Relaxed structures from a DFT study of NH on Se's site in free-standing monolayer 2H-WSe2

They can include metastable forms and reference structures, such as a clean host or a free molecule. Learned potentials proposed many of the starting structures, and made any amorphous part.

A slab (HNSe71W36, charge -1, net moment 1 μB), relaxed in r2SCAN+rVV10:
109
Lattice="19.7951 0 0 -9.8975 17.143 0 0 0 19" pbc="T T F"
Se 0.001 1.905 7.583
Se 16.49 1.909 7.749
Se -1.657 4.765 7.75
Se 3.307 1.909 7.75
Se 6.6 1.908 7.805
Se 9.898 1.908 7.818
Se 13.197 1.908 7.804
Se 1.659 4.766 7.75
Se 4.955 4.765 7.8
Se 8.25 4.762 7.822
Se 11.547 4.762 7.822
Se 14.842 4.765 7.8
Se -3.301 7.618 7.804
Se 0.001 7.63 7.783
Se 3.303 7.618 7.803
Se 6.602 7.62 7.821
Se 9.898 7.619 7.826
Se 13.195 7.619 7.821
Se -4.951 10.475 7.818
Se -1.651 10.477 7.81
Se 1.653 10.478 7.81
Se 4.952 10.475 7.819
Se 8.249 10.473 7.821
Se 11.548 10.473 7.821
Se -6.6 13.33 7.804
Se -3.297 13.331 7.81
Se 0 13.334 7.812
Se 3.299 13.331 7.81
Se 6.602 13.331 7.803
Se 9.898 13.326 7.798
Se -8.247 16.181 7.751
Se -4.939 16.185 7.785
Se -1.647 16.191 7.811
Se 1.648 16.191 7.811
Se 4.94 16.185 7.784
Se 8.249 16.18 7.751
W 3.287 0.008 9.417
W 16.509 0.008 9.416
W 0.001 0.089 9.353
W -1.572 2.812 9.353
W 1.574 2.812 9.353
W 4.926 2.854 9.45
W 14.871 2.852 9.449
W -3.283 5.697 9.449
W 0 5.701 9.416
W 3.286 5.697 9.449
W -8.257 14.304 9.449
W 8.258 14.304 9.449
W 6.59 0.002 9.462
W 9.898 0.002 9.476
W 13.207 0.002 9.462
W 8.243 2.854 9.478
W 11.554 2.854 9.478
W 6.594 5.712 9.478
W 9.898 5.714 9.487
W 13.203 5.711 9.477
W -4.943 8.565 9.478
W -1.647 8.561 9.462
W 1.648 8.562 9.462
W 4.944 8.565 9.478
W 8.248 8.571 9.487
W 11.548 8.571 9.487
W -6.6 11.436 9.478
W -3.299 11.429 9.475
W 0.001 11.428 9.473
W 3.3 11.429 9.475
W 6.602 11.436 9.478
W 9.898 11.435 9.477
W -4.954 14.291 9.462
W -1.65 14.286 9.473
W 1.651 14.286 9.473
W 4.956 14.291 9.462
N 0 1.905 10.403
Se 3.209 1.908 11.071
Se 6.57 1.905 11.125
Se 9.898 1.904 11.14
Se 13.227 1.904 11.125
Se 16.588 1.908 11.07
Se -1.607 4.682 11.069
Se 1.609 4.683 11.069
Se 4.925 4.749 11.121
Se 14.872 4.748 11.12
Se 8.24 4.757 11.143
Se 11.557 4.757 11.143
Se -3.283 7.593 11.125
Se 0.001 7.585 11.109
Se 3.285 7.593 11.125
Se 6.592 7.614 11.143
Se 13.205 7.614 11.143
Se -4.947 10.477 11.138
Se -1.648 10.465 11.131
Se 1.649 10.465 11.131
Se 4.949 10.477 11.137
Se 8.249 10.484 11.143
Se 11.548 10.484 11.143
Se -3.307 13.34 11.132
Se 0.001 13.334 11.135
Se 3.308 13.339 11.132
Se -6.613 13.358 11.125
Se 6.614 13.359 11.125
Se 9.898 13.361 11.122
Se -4.979 16.208 11.109
Se -1.659 16.194 11.131
Se 1.661 16.194 11.131
Se 4.98 16.208 11.109
Se -8.295 16.265 11.069
Se 8.296 16.265 11.068
Se 9.898 7.619 11.15
H 0.001 1.905 11.417

A slab (HNSe71W36, charge -2), relaxed in r2SCAN+rVV10:
109
Lattice="19.7951 0 0 -9.8975 17.143 0 0 0 19" pbc="T T F"
Se 0.091 1.956 7.574
Se 4.867 16.14 7.675
Se 3.351 1.92 7.837
Se -1.651 4.748 7.844
Se 1.689 4.798 7.837
Se -8.261 16.195 7.844
Se 6.619 1.906 7.899
Se 9.901 1.902 7.912
Se 13.201 1.876 7.901
Se 16.51 1.862 7.89
Se 11.56 4.748 7.926
Se 14.847 4.738 7.896
Se 4.981 4.78 7.889
Se 8.267 4.766 7.92
Se -3.3 7.603 7.908
Se 0.001 7.624 7.883
Se 3.312 7.636 7.899
Se 6.612 7.633 7.92
Se 9.906 7.623 7.928
Se 13.2 7.614 7.924
Se -4.956 10.472 7.922
Se -1.658 10.471 7.915
Se 1.642 10.477 7.907
Se 4.949 10.48 7.912
Se 8.243 10.493 7.927
Se 11.545 10.48 7.924
Se -6.612 13.34 7.908
Se -3.307 13.328 7.915
Se -0.009 13.328 7.909
Se 3.302 13.334 7.937
Se 9.878 13.344 7.896
Se 6.577 13.35 7.902
Se -4.943 16.188 7.883
Se -1.653 16.182 7.907
Se 1.653 16.193 7.939
Se 8.217 16.223 7.891
H 18.243 1.008 9.348
W 1.607 2.832 9.431
W 3.288 0.018 9.514
W 0.065 0.214 9.458
W -1.431 2.805 9.458
W 14.862 2.839 9.55
W 4.961 2.872 9.543
W 0.011 5.695 9.514
W 3.319 5.717 9.542
W 8.241 14.306 9.55
W 6.308 16.977 9.529
W 6.59 -0.002 9.563
W 9.87 0.01 9.579
W 11.546 2.832 9.58
W 8.254 2.855 9.579
W 6.61 5.72 9.575
W 9.912 5.714 9.589
W 13.218 5.702 9.58
W 16.508 5.676 9.551
W -4.941 8.561 9.582
W -1.645 8.553 9.566
W 1.645 8.564 9.563
W 4.951 8.577 9.578
W 8.255 8.582 9.589
W 11.553 8.574 9.59
W -6.603 11.439 9.582
W -3.307 11.423 9.581
W -0.008 11.426 9.578
W 3.295 11.4 9.579
W 6.577 11.44 9.58
W 9.898 11.452 9.58
W -4.962 14.298 9.566
W -1.655 14.28 9.578
W 1.628 14.273 9.578
W 11.521 14.314 9.551
W 4.946 14.423 9.563
W 3.424 17.07 9.563
N 0.117 1.972 10.451
Se 16.606 1.86 11.133
Se 8.263 16.306 11.132
Se 3.238 1.929 11.164
Se 6.581 1.906 11.227
Se 9.899 1.901 11.25
Se 13.233 1.875 11.231
Se -1.594 4.663 11.184
Se 1.641 4.696 11.163
Se 11.57 4.742 11.242
Se 14.878 4.718 11.227
Se 4.946 4.76 11.22
Se 8.254 4.761 11.245
Se -3.281 7.575 11.228
Se 0.005 7.573 11.211
Se 3.293 7.603 11.227
Se 6.601 7.624 11.245
Se 13.209 7.607 11.248
Se -4.953 10.473 11.245
Se -1.654 10.457 11.236
Se 1.639 10.461 11.241
Se 4.947 10.479 11.25
Se 8.243 10.504 11.242
Se 11.544 10.492 11.248
Se -3.317 13.338 11.236
Se -0.009 13.328 11.248
Se 3.313 13.343 11.212
Se -6.627 13.37 11.228
Se 6.593 13.379 11.231
Se 9.877 13.381 11.227
Se -4.986 16.217 11.212
Se -1.668 16.188 11.242
Se 1.667 16.199 11.21
Se -8.306 16.287 11.185
Se 9.905 7.622 11.253
Se 4.908 16.163 11.426

A slab (HNSe71W36, charge -2), relaxed in r2SCAN+rVV10:
109
Lattice="19.7951 0 0 -9.8975 17.143 0 0 0 19" pbc="T T F"
Se 0.001 1.904 7.581
Se 3.311 1.91 7.757
Se 6.601 1.908 7.809
Se 9.898 1.909 7.832
Se 13.195 1.908 7.809
Se 16.486 1.91 7.757
Se -1.659 4.768 7.759
Se 1.66 4.768 7.758
Se 4.955 4.765 7.812
Se 8.252 4.763 7.835
Se 11.545 4.763 7.835
Se 14.841 4.765 7.812
Se -3.302 7.619 7.809
Se 0.001 7.632 7.795
Se 3.304 7.619 7.809
Se 6.601 7.621 7.835
Se 9.898 7.619 7.834
Se 13.195 7.621 7.834
Se -4.951 10.474 7.832
Se -1.649 10.478 7.823
Se 1.651 10.478 7.824
Se 4.953 10.474 7.833
Se 8.248 10.472 7.836
Se 11.549 10.472 7.835
Se -6.6 13.33 7.809
Se -3.298 13.332 7.823
Se 0.001 13.334 7.818
Se 3.299 13.332 7.823
Se 6.601 13.33 7.809
Se 9.898 13.327 7.812
Se -8.247 16.179 7.758
Se -4.937 16.184 7.795
Se -1.647 16.19 7.824
Se 1.649 16.19 7.823
Se 4.939 16.184 7.795
Se 8.248 16.179 7.758
W 3.287 0.008 9.421
W 16.51 0.008 9.421
W 0 0.095 9.354
W -1.567 2.808 9.355
W 1.569 2.809 9.354
W 0.001 5.699 9.421
W 6.589 0.01 9.47
W 9.899 0.001 9.485
W 13.207 0.01 9.47
W 4.934 2.848 9.456
W 14.863 2.848 9.456
W 8.235 2.851 9.488
W 11.562 2.851 9.488
W -3.284 5.705 9.456
W 3.285 5.705 9.456
W 6.595 5.711 9.487
W 9.898 5.722 9.497
W 13.203 5.712 9.487
W -4.936 8.561 9.488
W -1.653 8.559 9.47
W 1.655 8.558 9.47
W 4.938 8.561 9.488
W 8.255 8.566 9.498
W 11.541 8.567 9.497
W -6.6 11.444 9.488
W -3.298 11.429 9.485
W 0.001 11.436 9.482
W 3.301 11.429 9.485
W 6.601 11.444 9.488
W 9.899 11.435 9.487
W -8.248 14.303 9.456
W -4.962 14.288 9.47
W -1.643 14.281 9.482
W 1.645 14.282 9.482
W 4.963 14.288 9.47
W 8.25 14.303 9.456
N 0.001 1.905 10.405
Se 3.208 1.909 11.071
Se 6.568 1.904 11.137
Se 9.898 1.905 11.145
Se 13.228 1.904 11.137
Se 16.588 1.91 11.071
Se -1.607 4.68 11.07
Se 1.609 4.679 11.07
Se 4.923 4.746 11.124
Se 14.873 4.746 11.124
Se 8.241 4.756 11.15
Se 11.556 4.756 11.149
Se -3.282 7.593 11.137
Se 0.001 7.583 11.113
Se 3.284 7.592 11.137
Se 13.206 7.615 11.15
Se -4.948 10.476 11.144
Se -1.646 10.464 11.137
Se 1.648 10.464 11.137
Se 4.949 10.476 11.144
Se 8.248 10.485 11.149
Se 11.549 10.485 11.149
Se -3.308 13.341 11.137
Se 0.001 13.334 11.148
Se 3.309 13.341 11.137
Se -6.613 13.36 11.137
Se 6.615 13.36 11.137
Se 9.898 13.364 11.124
Se -4.979 16.208 11.112
Se -1.66 16.194 11.136
Se 1.662 16.194 11.137
Se 4.981 16.208 11.112
Se -8.297 16.267 11.07
Se 8.299 16.267 11.071
Se 6.591 7.615 11.15
Se 9.899 7.619 11.164
H 0.003 1.905 11.419

A slab (HNSe71W36), relaxed in rev-vdW-DF2:
109
Lattice="19.8263 0 0 -9.9132 17.1701 0 0 0 19" pbc="T T F"
Se 0.002 1.907 7.566
Se 3.313 1.913 7.729
Se 16.515 1.913 7.726
Se -1.66 4.774 7.727
Se 1.661 4.774 7.729
Se -8.26 16.207 7.73
Se 8.262 16.206 7.727
Se 6.611 1.911 7.783
Se 9.913 1.911 7.796
Se 13.216 1.912 7.781
Se 4.963 4.773 7.776
Se 8.263 4.771 7.8
Se 11.563 4.771 7.799
Se 14.864 4.773 7.775
Se -3.308 7.631 7.781
Se 0.001 7.643 7.76
Se 3.309 7.63 7.782
Se 6.612 7.632 7.8
Se 9.913 7.631 7.806
Se 13.215 7.632 7.799
Se -4.959 10.491 7.796
Se -1.654 10.495 7.788
Se 1.655 10.495 7.788
Se 4.96 10.491 7.796
Se 8.262 10.49 7.799
Se 11.565 10.491 7.8
Se 9.914 13.347 7.776
Se -6.611 13.352 7.783
Se -3.304 13.352 7.789
Se 0 13.355 7.79
Se 3.304 13.352 7.787
Se 6.612 13.351 7.781
Se -4.946 16.211 7.762
Se -1.649 16.217 7.789
Se 1.649 16.217 7.788
Se 4.947 16.21 7.759
W 3.294 0.007 9.413
W 16.533 0.007 9.41
W 0 0.086 9.352
W -1.577 2.819 9.35
W 1.578 2.818 9.353
W 4.934 2.86 9.446
W 14.893 2.86 9.444
W -3.292 5.705 9.444
W -0.001 5.711 9.412
W 3.292 5.704 9.445
W -8.271 14.328 9.446
W 8.271 14.329 9.445
W 6.6 0.002 9.459
W 9.913 0.001 9.472
W 13.227 0.002 9.457
W 8.255 2.861 9.476
W 11.572 2.861 9.475
W 6.603 5.72 9.475
W 9.913 5.722 9.485
W 13.223 5.72 9.474
W -4.952 8.58 9.475
W -1.649 8.577 9.458
W 1.649 8.577 9.458
W 4.953 8.58 9.475
W 8.26 8.586 9.485
W 11.567 8.586 9.485
W -3.305 11.446 9.472
W 0 11.445 9.47
W 3.306 11.446 9.472
W -6.61 11.453 9.476
W 6.611 11.453 9.475
W 9.913 11.454 9.475
W -4.962 14.316 9.459
W -1.654 14.31 9.47
W 1.654 14.309 9.469
W 4.963 14.315 9.458
N -0.001 1.908 10.409
Se 3.218 1.911 11.086
Se 6.58 1.908 11.141
Se 13.248 1.908 11.139
Se 16.61 1.911 11.083
Se -1.612 4.693 11.084
Se 1.611 4.692 11.084
Se 4.933 4.756 11.138
Se 14.894 4.755 11.135
Se -3.289 7.605 11.139
Se 0 7.597 11.124
Se 3.29 7.605 11.14
Se -1.651 10.482 11.147
Se 1.651 10.482 11.147
Se -6.623 13.38 11.14
Se -3.313 13.361 11.148
Se 3.314 13.361 11.146
Se 6.624 13.38 11.139
Se 9.913 13.382 11.137
Se -4.986 16.233 11.126
Se -1.661 16.221 11.148
Se 1.663 16.221 11.147
Se 4.986 16.233 11.123
Se -8.307 16.29 11.084
Se 8.307 16.291 11.084
Se 9.914 1.907 11.155
Se 8.253 4.765 11.16
Se 11.574 4.765 11.159
Se 6.601 7.626 11.16
Se 9.914 7.631 11.166
Se 13.226 7.626 11.159
Se -4.955 10.493 11.155
Se 4.956 10.493 11.154
Se 8.261 10.502 11.16
Se 11.565 10.502 11.16
Se 0.001 13.354 11.15
H -0.003 1.906 11.434

A slab (HNSe161W81), relaxed in r2SCAN+rVV10:
244
Lattice="29.6926 0 0 -14.8463 25.7145 0 0 0 19" pbc="T T F"
Se 0 1.905 7.58
Se 3.306 1.91 7.746
Se 26.387 1.91 7.745
Se -1.657 4.765 7.745
Se 1.657 4.765 7.746
Se -13.198 24.754 7.746
Se 13.198 24.754 7.745
Se 6.599 1.908 7.805
Se 9.897 1.907 7.831
Se 13.197 1.906 7.842
Se 16.496 1.906 7.842
Se 19.795 1.907 7.831
Se 23.094 1.908 7.805
Se 4.954 4.765 7.796
Se 8.25 4.763 7.826
Se 11.548 4.763 7.841
Se 14.846 4.763 7.846
Se 18.145 4.763 7.842
Se 21.443 4.763 7.827
Se 24.739 4.765 7.796
Se -3.302 7.618 7.805
Se 0 7.63 7.783
Se 3.302 7.618 7.805
Se 6.601 7.62 7.826
Se 9.899 7.62 7.841
Se 13.197 7.62 7.848
Se 16.496 7.62 7.848
Se 19.794 7.62 7.841
Se 23.092 7.62 7.827
Se -4.95 10.475 7.832
Se -1.651 10.48 7.82
Se 1.652 10.48 7.82
Se 4.95 10.475 7.831
Se 8.249 10.476 7.842
Se 11.548 10.476 7.848
Se 18.145 10.476 7.848
Se 21.443 10.476 7.842
Se -6.6 13.332 7.842
Se -3.301 13.334 7.837
Se 0 13.335 7.833
Se 3.301 13.334 7.836
Se 6.6 13.333 7.842
Se 9.899 13.333 7.846
Se 13.197 13.333 7.848
Se 16.496 13.333 7.848
Se 19.794 13.333 7.846
Se -8.249 16.19 7.842
Se -4.95 16.19 7.842
Se -1.65 16.191 7.84
Se 1.65 16.191 7.84
Se 4.95 16.19 7.841
Se 8.25 16.19 7.842
Se 11.548 16.189 7.842
Se 14.846 16.189 7.841
Se 18.145 16.189 7.842
Se -9.899 19.047 7.831
Se -6.599 19.046 7.836
Se -3.299 19.047 7.84
Se 0 19.048 7.842
Se 3.299 19.047 7.84
Se 6.599 19.046 7.836
Se 9.899 19.047 7.831
Se 13.197 19.045 7.826
Se 16.496 19.045 7.826
Se -11.549 21.903 7.805
Se -8.246 21.902 7.82
Se -4.947 21.904 7.833
Se -1.649 21.905 7.84
Se 1.649 21.905 7.84
Se 4.947 21.904 7.833
Se 8.246 21.902 7.82
Se 11.55 21.903 7.805
Se 14.846 21.899 7.796
Se -9.888 24.757 7.783
Se -6.594 24.762 7.82
Se -3.298 24.763 7.836
Se 0 24.764 7.841
Se 3.298 24.763 7.837
Se 6.595 24.762 7.82
Se 9.888 24.757 7.783
Se 14.846 10.476 7.85
W 3.285 0.008 9.415
W 26.408 0.008 9.415
W 0 0.088 9.352
W -1.573 2.813 9.352
W 1.573 2.813 9.352
W 4.922 2.855 9.449
W 24.771 2.855 9.449
W -3.284 5.692 9.449
W 0 5.698 9.415
W 3.284 5.692 9.449
W -13.208 22.882 9.449
W 13.208 22.881 9.449
W 6.585 0.003 9.467
W 9.891 0.002 9.494
W 13.195 0.001 9.505
W 16.498 0.001 9.505
W 19.802 0.002 9.494
W 23.108 0.003 9.467
W 8.235 2.856 9.486
W 11.542 2.857 9.503
W 14.846 2.857 9.509
W 18.151 2.857 9.504
W 21.458 2.856 9.487
W 6.589 5.709 9.482
W 9.892 5.712 9.502
W 13.195 5.713 9.51
W 16.498 5.713 9.511
W 19.801 5.712 9.502
W 23.104 5.709 9.482
W -4.941 8.561 9.487
W -1.645 8.558 9.467
W 1.645 8.559 9.467
W 4.941 8.561 9.486
W 8.243 8.568 9.502
W 11.545 8.57 9.511
W 14.846 8.571 9.514
W 18.148 8.57 9.511
W 21.45 8.568 9.502
W -6.595 11.424 9.504
W -3.297 11.422 9.494
W 0 11.422 9.488
W 3.297 11.422 9.494
W 6.595 11.424 9.503
W 9.896 11.428 9.51
W 13.196 11.429 9.514
W 16.497 11.429 9.514
W 19.797 11.428 9.511
W -8.248 14.286 9.509
W -4.948 14.284 9.505
W -1.649 14.282 9.502
W 1.649 14.282 9.501
W 4.948 14.284 9.505
W 8.248 14.286 9.508
W 11.547 14.288 9.511
W 14.846 14.289 9.511
W 18.145 14.288 9.511
W -9.9 17.148 9.503
W -6.6 17.144 9.505
W -3.3 17.142 9.506
W 0 17.142 9.506
W 3.3 17.142 9.506
W 6.6 17.144 9.505
W 9.9 17.148 9.503
W 13.198 17.149 9.502
W 16.495 17.149 9.502
W -11.552 20.012 9.486
W -8.252 20.005 9.494
W -4.952 20.002 9.501
W -1.65 20.001 9.506
W 1.651 20.001 9.506
W 4.952 20.002 9.501
W 8.253 20.005 9.494
W 11.553 20.012 9.487
W 14.846 20.011 9.482
W -9.907 22.867 9.467
W -6.604 22.861 9.488
W -3.302 22.859 9.501
W 0 22.858 9.506
W 3.302 22.859 9.501
W 6.605 22.861 9.488
W 9.907 22.868 9.467
N 0 1.905 10.405
Se 3.207 1.908 11.072
Se 6.559 1.906 11.132
Se 23.134 1.906 11.132
Se 26.486 1.908 11.072
Se -1.606 4.68 11.072
Se 1.606 4.68 11.072
Se 4.919 4.745 11.126
Se 24.774 4.745 11.126
Se -3.28 7.585 11.132
Se 0 7.577 11.116
Se 3.28 7.585 11.132
Se -1.645 10.454 11.147
Se 1.645 10.454 11.147
Se -11.567 21.939 11.132
Se -8.265 21.92 11.147
Se 8.266 21.92 11.147
Se 11.568 21.939 11.132
Se 14.846 21.939 11.126
Se -13.246 24.841 11.072
Se -9.934 24.783 11.115
Se -6.62 24.77 11.147
Se 6.62 24.77 11.147
Se 9.934 24.783 11.115
Se 13.246 24.841 11.071
Se 9.88 1.905 11.159
Se 13.191 1.905 11.17
Se 16.501 1.905 11.17
Se 19.813 1.905 11.159
Se 8.23 4.756 11.155
Se 11.539 4.759 11.17
Se 14.846 4.76 11.175
Se 18.154 4.759 11.17
Se 21.463 4.756 11.156
Se 6.584 7.606 11.155
Se 9.889 7.614 11.17
Se 13.194 7.617 11.177
Se 16.499 7.617 11.177
Se 19.804 7.614 11.17
Se 23.109 7.606 11.156
Se -4.94 10.461 11.159
Se 4.94 10.461 11.159
Se 8.242 10.47 11.17
Se 11.544 10.475 11.177
Se 14.846 10.476 11.179
Se 18.149 10.475 11.177
Se 21.451 10.47 11.17
Se -6.596 13.329 11.17
Se -3.297 13.324 11.165
Se 0 13.321 11.162
Se 3.297 13.324 11.165
Se 6.596 13.329 11.17
Se 9.896 13.334 11.175
Se 13.196 13.337 11.177
Se 16.496 13.337 11.177
Se 19.797 13.334 11.175
Se -8.25 16.195 11.17
Se -4.95 16.19 11.17
Se -1.65 16.186 11.169
Se 1.65 16.186 11.169
Se 4.95 16.19 11.17
Se 8.251 16.195 11.17
Se 11.549 16.199 11.17
Se 14.846 16.201 11.17
Se 18.144 16.199 11.17
Se -3.303 19.05 11.168
Se 0 19.048 11.17
Se 3.303 19.05 11.169
Se -9.906 19.063 11.159
Se -6.605 19.055 11.164
Se 6.606 19.055 11.165
Se 9.907 19.063 11.159
Se 13.2 19.067 11.155
Se 16.492 19.067 11.155
Se -4.959 21.911 11.161
Se -1.653 21.907 11.168
Se 1.653 21.907 11.169
Se 4.96 21.911 11.161
Se -3.309 24.765 11.164
Se 0 24.764 11.17
Se 3.309 24.765 11.165
H 0 1.905 11.42
